Relaxed structures from a DFT study of interstitial H in InGaAs2 (P-4m2); In and Ga in alternate (001) planes (the real alloy is mostly random)

They can include metastable forms, forms that only their symmetry keeps from distorting, and reference structures, such as a clean host or a free molecule. Many lattices were held, and may come from another functional. Learned potentials proposed many of the starting structures, and made any amorphous part.

A supercell with the defect (108 As, 54 Ga, 1 H and 54 In atoms, charge +1), relaxed in r2SCAN:
217
Lattice="12.459 -12.459 0 12.459 12.459 0 0 0 17.7673" pbc="T T T"
In 8.308 4.168 -0.001
As 7.911 -2.076 1.361
As 12.459 -10.384 1.608
As 8.311 -6.238 1.621
As 12.483 -6.247 1.607
As 16.621 -6.229 1.608
As 4.053 -2.073 1.585
As 12.58 -2.074 1.57
As 16.658 -2.074 1.597
As 20.766 -2.074 1.605
As 4.149 2.082 1.606
As 8.311 2.089 1.622
As 12.483 2.098 1.608
As 16.62 2.081 1.608
As 20.767 2.075 1.609
As 8.308 6.237 1.609
As 12.459 6.238 1.609
As 16.609 6.23 1.607
As 12.423 10.385 1.6
H 9.117 -2.077 2.317
Ga 10.411 -6.256 2.938
Ga 10.41 2.099 2.94
Ga 14.557 -6.237 2.97
Ga 6.051 -2.079 2.994
Ga 14.629 -2.079 2.979
Ga 18.712 -2.08 2.969
Ga 22.827 -2.079 2.963
Ga 2.073 2.07 2.963
Ga 6.218 2.079 2.962
Ga 14.556 2.08 2.97
Ga 18.694 2.072 2.963
Ga 22.843 2.069 2.96
Ga 6.235 6.229 2.963
Ga 10.384 6.232 2.961
Ga 14.532 6.23 2.964
Ga 18.678 6.222 2.962
Ga 14.473 10.38 2.966
Ga 10.865 -2.077 3.263
As 10.384 -8.308 4.316
As 14.541 -8.312 4.318
As 6.217 -4.156 4.317
As 14.556 -4.158 4.323
As 18.698 -4.156 4.32
As 2.068 -0.002 4.319
As 6.217 0 4.317
As 14.555 0.002 4.323
As 18.698 -0.001 4.319
As 22.841 -0.001 4.317
As 6.229 4.152 4.316
As 10.384 4.153 4.318
As 14.541 4.155 4.319
As 18.688 4.151 4.315
As 10.382 8.305 4.318
As 14.527 8.305 4.319
As 10.405 -4.193 4.355
As 10.404 0.038 4.357
In 12.454 -12.455 5.929
In 8.305 -8.303 5.921
In 12.464 -8.312 5.92
In 16.631 -4.153 5.937
In 8.286 -4.124 5.938
In 4.139 0.006 5.934
In 8.285 -0.022 5.939
In 16.632 0.006 5.936
In 20.77 0.005 5.93
In 4.156 4.155 5.929
In 8.305 4.157 5.922
In 12.464 4.166 5.922
In 16.615 4.157 5.928
In 8.311 8.307 5.93
In 12.454 8.308 5.93
In 16.598 8.306 5.935
In 12.508 -4.17 5.968
In 12.508 0.023 5.968
As 12.457 -10.38 7.533
As 8.306 -6.22 7.521
As 12.465 -6.249 7.546
As 16.618 -6.23 7.537
As 4.148 -2.073 7.534
As 12.469 -2.074 7.543
As 16.618 -2.073 7.536
As 20.766 -2.074 7.533
As 4.15 2.081 7.536
As 8.306 2.074 7.523
As 12.465 2.102 7.548
As 16.617 2.083 7.536
As 20.766 2.084 7.531
As 8.308 6.229 7.532
As 12.457 6.233 7.535
As 16.61 6.23 7.535
As 12.456 10.385 7.532
As 8.307 -2.074 7.557
Ga 10.381 -10.384 8.885
Ga 6.23 -6.23 8.882
Ga 10.377 -6.229 8.885
Ga 14.546 -6.235 8.893
Ga 6.216 -2.079 8.896
Ga 10.393 -2.079 8.898
Ga 14.549 -2.079 8.896
Ga 18.694 -2.079 8.889
Ga 2.073 2.073 8.885
Ga 6.229 2.072 8.882
Ga 10.377 2.072 8.886
Ga 14.546 2.077 8.894
Ga 18.694 2.076 8.887
Ga 6.235 6.225 8.888
Ga 10.381 6.225 8.886
Ga 14.532 6.227 8.886
Ga 10.381 10.38 8.886
Ga 14.528 10.38 8.885
As 10.379 -8.305 10.235
As 14.533 -8.309 10.238
As 6.228 -4.156 10.239
As 10.384 -4.156 10.241
As 14.541 -4.157 10.243
As 18.69 -4.155 10.239
As 2.071 -0.002 10.236
As 6.228 0 10.24
As 10.384 0 10.241
As 14.541 0 10.243
As 18.69 0 10.238
As 22.839 0 10.236
As 6.233 4.148 10.236
As 10.379 4.149 10.236
As 14.533 4.153 10.239
As 18.691 4.155 10.235
As 10.381 8.304 10.237
As 14.53 8.304 10.236
In 12.454 -12.456 11.842
In 8.306 -8.303 11.844
In 12.455 -8.302 11.84
In 16.61 -8.297 11.834
In 8.305 -4.153 11.844
In 12.463 -4.153 11.846
In 16.618 -4.151 11.849
In 4.146 0.006 11.84
In 8.304 0.006 11.845
In 12.463 0.005 11.846
In 16.618 0.003 11.849
In 20.766 0.003 11.845
In 8.306 4.155 11.846
In 12.455 4.154 11.842
In 16.612 4.15 11.835
In 8.307 8.308 11.845
In 12.455 8.308 11.843
In 16.605 8.306 11.839
As 12.451 -10.377 13.447
As 4.143 -2.074 13.444
As 4.139 2.087 13.438
As 12.451 6.23 13.448
As 16.599 6.225 13.439
As 12.453 10.386 13.448
As 8.304 -6.227 13.453
As 12.461 -6.229 13.452
As 16.614 -6.229 13.452
As 8.304 -2.074 13.45
As 12.459 -2.074 13.452
As 16.612 -2.074 13.454
As 20.763 -2.074 13.451
As 8.304 2.079 13.454
As 12.46 2.08 13.453
As 16.614 2.081 13.452
As 20.762 2.081 13.45
As 8.304 6.231 13.451
Ga 14.526 -10.383 14.796
Ga 10.385 -6.241 14.799
Ga 14.539 -6.236 14.801
Ga 6.221 -2.079 14.788
Ga 10.38 -2.079 14.794
Ga 14.535 -2.079 14.803
Ga 18.689 -2.079 14.804
Ga 6.211 2.09 14.783
Ga 10.385 2.081 14.801
Ga 14.539 2.077 14.802
Ga 18.69 2.073 14.804
Ga 22.837 2.072 14.801
Ga 6.231 6.227 14.805
Ga 10.378 6.228 14.801
Ga 14.527 6.224 14.797
Ga 18.671 6.21 14.783
Ga 10.378 10.379 14.802
Ga 14.527 10.379 14.799
As 6.189 -4.169 16.126
As 2.06 0.001 16.149
As 6.188 0.013 16.125
As 14.519 8.301 16.15
As 10.382 -8.309 16.159
As 14.539 -8.31 16.155
As 10.395 -4.154 16.154
As 14.542 -4.156 16.156
As 18.69 -4.155 16.156
As 10.394 -0.004 16.155
As 14.542 -0.002 16.157
As 18.69 -0.001 16.156
As 22.835 -0.002 16.154
As 6.231 4.151 16.159
As 10.382 4.152 16.16
As 14.538 4.152 16.156
As 18.689 4.151 16.159
As 10.376 8.303 16.155
In 8.282 -4.257 17.685
In 8.28 0.108 17.686
In 12.463 -8.322 17.756
In 16.613 -8.302 17.762
In 12.47 -4.191 17.76
In 16.619 -4.157 17.763
In 20.764 -4.15 17.764
In 4.127 0.017 17.757
In 12.47 0.042 17.76
In 16.62 0.01 17.764
In 20.764 0.001 17.764
In 24.906 0.003 17.761
In 20.767 4.143 17.765
In 12.463 4.173 17.758
In 16.613 4.154 17.763
In 12.447 8.308 17.762
In 16.586 8.295 17.758
